Relaxed structures: ZnS/ZnS0.875Te0.125 on Zn0.75Cd0.25S(001)

Each layer is strained to the substrate's lattice, and an alloy is one quasirandom cell.

Bulk ZnS, strained in its (001) plane (ZnS), relaxed in r2SCAN+rVV10:
{"group": "I-4m2", "cell": {"a": 3.885, "c": 5.218}, "sites": [["S", "2d", 0, 0.5, 0.75], ["Zn", "2a", 0, 0, 0]]}

A superlattice of the two layers (45 S, 3 Te and 48 Zn atoms), relaxed in r2SCAN:
96
Lattice="7.7697 0 0 0 7.7697 0 0 0 31.908" pbc="T T T"
Zn 0 3.906 0.645
Zn 3.881 3.888 0.618
Zn 0.036 7.757 0.71
Zn 3.847 7.767 0.68
S 5.818 3.89 1.94
S 1.948 3.891 1.953
S 1.949 7.764 2.021
S 5.819 7.764 1.957
Zn 5.824 1.945 3.257
Zn 1.943 1.96 3.279
Zn 1.946 5.809 3.291
Zn 5.822 5.824 3.268
S 3.889 1.946 4.577
S 7.763 1.946 4.572
S 3.889 5.822 4.587
S 7.764 5.821 4.578
Zn 0 0 5.879
Zn 3.883 0.002 5.884
Zn 3.885 3.882 5.89
Zn 7.768 3.882 5.886
S 1.94 0 7.191
S 5.828 0 7.186
S 1.94 3.882 7.191
S 5.827 3.883 7.186
Zn 1.941 1.942 8.5
Zn 5.827 1.944 8.487
Zn 1.942 5.825 8.498
Zn 5.827 5.824 8.485
S 3.891 1.949 9.797
S 7.763 1.949 9.797
S 3.891 5.82 9.796
S 7.763 5.82 9.796
Zn 3.905 0 11.087
Zn 7.75 0 11.086
Zn 3.889 3.885 11.115
Zn 7.765 3.885 11.113
S 1.941 0.001 12.347
S 5.828 0 12.419
S 1.941 3.883 12.415
S 5.828 3.884 12.436
Zn 1.942 1.904 13.677
Zn 5.828 1.94 13.742
Zn 5.833 5.83 13.741
Zn 1.937 5.865 13.67
S 0.032 1.908 15.019
S 3.854 1.913 15.015
S 0.032 5.861 15.018
S 3.852 5.867 15.002
Zn 3.732 3.897 16.244
Zn 0.153 3.885 16.257
Zn 0.01 -0.001 16.397
Zn 3.877 7.767 16.385
S 1.949 3.889 17.73
Te 5.822 3.897 17.709
S 1.949 7.764 17.726
S 5.824 7.766 17.715
Zn 1.963 1.935 19.045
Zn 1.946 5.834 19.066
Zn 5.815 1.807 19.166
Zn 5.826 5.973 19.196
S 0.03 1.919 20.375
S 3.862 1.916 20.441
S 0.03 5.85 20.439
S 3.858 5.85 20.455
Zn 0.013 0.036 21.724
Zn 0.001 3.848 21.685
Zn 3.888 3.881 21.743
Zn 3.871 0.001 21.786
S 1.913 0.035 23.043
S 5.857 0.03 23.049
S 1.916 3.848 23.035
S 5.859 3.85 23.039
Zn 1.808 5.836 24.261
Zn 5.979 5.821 24.302
Zn 1.937 1.926 24.406
Zn 5.838 1.943 24.433
S 3.864 1.901 25.745
S 0.022 1.916 25.752
Te 3.871 5.848 25.759
S 0.03 5.854 25.752
Zn 0.129 3.882 27.018
Zn 0.006 0.007 27.147
Zn 3.72 3.718 27.157
Zn 3.884 0.14 27.295
S 1.908 0.03 28.549
S 5.862 0.04 28.554
S 1.893 3.856 28.56
Te 5.849 3.868 28.558
Zn 1.901 1.934 29.912
Zn 1.938 5.837 29.857
Zn 5.826 5.986 29.996
Zn 5.859 1.81 30.06
S 3.848 5.859 31.237
S 0.035 1.916 31.317
S 3.847 1.913 31.253
S 0.032 5.862 31.252
